Relaxed structures: monolayer TiS3 on TaN(110)

The learned potential PET-MAD placed the sheet on the contact. DFT then relaxed the sheet and the contact's outer planes.

The sheet on a slab of the contact (N60S48Ta60Ti16), relaxed in r2SCAN+rVV10:
184
Lattice="3.4011 5.006 0 -17.0053 15.0179 0 0 0 30.1977" pbc="T T F"
N 0.85 1.251 7.095
N -2.891 3.755 7.095
N 2.551 3.755 7.095
N -6.632 6.258 7.095
N -1.19 6.258 7.095
N -4.931 8.761 7.095
N -8.673 11.264 7.095
N -12.414 13.766 7.095
N -6.972 13.766 7.095
N -10.713 16.269 7.095
Ta -1.02 2.503 7.177
Ta -4.761 5.006 7.177
Ta 0.68 5.006 7.177
Ta -8.503 7.509 7.177
Ta -3.061 7.509 7.177
Ta -6.802 10.012 7.177
Ta -10.543 12.515 7.177
Ta -14.284 15.018 7.177
Ta -8.843 15.018 7.177
Ta -12.584 17.521 7.177
N -0.17 3.754 8.546
N -3.911 6.258 8.546
N 1.53 6.258 8.546
N -7.652 8.761 8.546
N -2.211 8.761 8.546
N -11.393 11.264 8.546
N -5.952 11.264 8.546
N -15.135 13.766 8.546
N -9.693 13.766 8.546
N -13.434 16.269 8.546
Ta 0 0 8.552
Ta 1.701 2.503 8.552
Ta -2.041 5.006 8.552
Ta -5.782 7.509 8.552
Ta -0.34 7.509 8.552
Ta -9.523 10.012 8.552
Ta -4.081 10.012 8.552
Ta -13.264 12.515 8.552
Ta -7.822 12.515 8.552
Ta -11.564 15.018 8.552
Ta -1.02 2.503 10.081
Ta -4.761 5.006 10.081
Ta 0.68 5.006 10.081
Ta -8.503 7.509 10.081
Ta -3.061 7.509 10.081
Ta -6.802 10.012 10.081
Ta -10.543 12.515 10.081
Ta -14.284 15.018 10.081
Ta -8.843 15.018 10.081
Ta -12.584 17.521 10.081
N 0.85 1.251 10.244
N -2.891 3.755 10.244
N 2.551 3.755 10.244
N -6.632 6.258 10.244
N -1.19 6.258 10.244
N -4.931 8.761 10.244
N -8.673 11.264 10.244
N -12.414 13.766 10.244
N -6.972 13.766 10.244
N -10.713 16.269 10.244
N -0.17 3.754 11.613
N -3.911 6.258 11.613
N 1.53 6.258 11.613
N -7.652 8.761 11.613
N -2.211 8.761 11.613
N -11.393 11.264 11.613
N -5.952 11.264 11.613
N -15.135 13.766 11.613
N -9.693 13.766 11.613
N -13.434 16.269 11.613
Ta 0 0 11.868
Ta 1.701 2.503 11.868
Ta -2.041 5.006 11.868
Ta -5.782 7.509 11.868
Ta -0.34 7.509 11.868
Ta -9.523 10.012 11.868
Ta -4.081 10.012 11.868
Ta -13.264 12.515 11.868
Ta -7.822 12.515 11.868
Ta -11.564 15.018 11.868
Ta -8.195 7.307 13.231
Ta -2.873 7.389 13.242
Ta -6.517 9.808 13.215
Ta -10.237 12.338 13.246
Ta -13.975 14.801 13.197
Ta -8.549 14.785 13.222
Ta -12.265 17.375 13.245
Ta -0.685 2.302 13.339
Ta 1.035 4.812 13.282
Ta -4.562 4.867 13.292
N -15.799 16.077 13.346
N -2.522 3.516 13.425
N -6.411 6.032 13.43
N -8.344 11.103 13.351
N -6.679 13.533 13.355
N -14.135 18.563 13.417
N -0.876 6.101 13.472
N -4.703 8.638 13.49
N -10.441 16.018 13.484
N -12.13 13.554 13.567
N 1.974 5.97 14.639
N -7.488 8.638 14.635
N -2.286 8.797 14.613
N -5.758 11.111 14.624
N -15.011 13.708 14.554
N 0.2 3.563 14.679
N -3.852 6.252 14.719
N -11.085 11.068 14.726
N -9.334 13.538 14.693
N -13.282 16.167 14.668
Ta -9.291 9.875 14.835
Ta -2.159 5.134 14.882
Ta -5.666 7.356 14.914
Ta -0.606 7.694 14.895
Ta -7.667 12.438 14.932
Ta -12.822 12.042 14.973
Ta -16.627 14.957 15.017
Ta -15.157 17.405 15.014
Ta -11.73 15.105 15.143
Ta -4.113 10.024 15.323
S -2.433 3.399 16.624
S -6.566 13.608 16.706
S -13.678 18.372 16.691
S -8.368 11.04 16.765
S -12.951 13.598 16.761
S -5.562 5.638 16.937
S -5.538 8.71 16.892
S -15.599 15.892 16.981
S -2.048 7.968 17.186
S -8.998 15.858 17.244
S -2.099 5.87 17.33
S 1.109 5.719 17.377
S -4.99 11.247 17.394
S -12.063 16.137 17.375
S 0.692 3.752 17.542
S -9.436 13.871 17.493
Ti -3.701 9.529 18.436
Ti -3.954 4.611 18.533
Ti -6.844 10.047 18.589
Ti 2.829 4.706 18.708
Ti -13.898 14.959 18.689
Ti -10.812 9.89 18.781
Ti -10.669 15.116 18.97
Ti -0.396 4.88 19.175
S -3.889 7.24 19.491
S -7.178 7.73 19.463
S -7.239 12.499 19.526
S -10.703 12.417 19.608
S -14.093 17.37 19.641
S -0.528 2.326 19.714
S -0.398 7.32 19.7
S -14.012 12.513 19.68
S -8.859 10.022 20.235
S -2.163 9.789 20.302
S -5.304 10.019 20.333
S -15.759 14.882 20.391
S -2.328 4.816 20.527
S -12.393 14.932 20.594
S -8.914 14.948 20.62
S 1.345 4.84 20.691
Ti -5.547 7.569 21.235
Ti -5.449 12.613 21.213
Ti -2.215 7.358 21.331
Ti -8.915 12.437 21.333
Ti -12.35 17.431 21.416
Ti 1.221 2.334 21.455
Ti -2.177 2.358 21.534
Ti -12.327 12.431 21.482
S -7.222 6.527 22.668
S -7.101 11.426 22.681
S -3.97 6.437 22.814
S -3.853 8.474 22.773
S -7.219 8.563 22.828
S -7.204 13.452 22.812
S -0.574 6.361 22.934
S -0.534 8.398 22.919
S -10.521 11.384 22.884
S -10.612 13.42 22.922
S -14.037 16.369 22.931
S -10.628 16.407 22.939
S -14.062 18.402 22.919
S -0.456 1.357 23.025
S -0.451 3.394 22.973
S -14.079 13.437 22.957
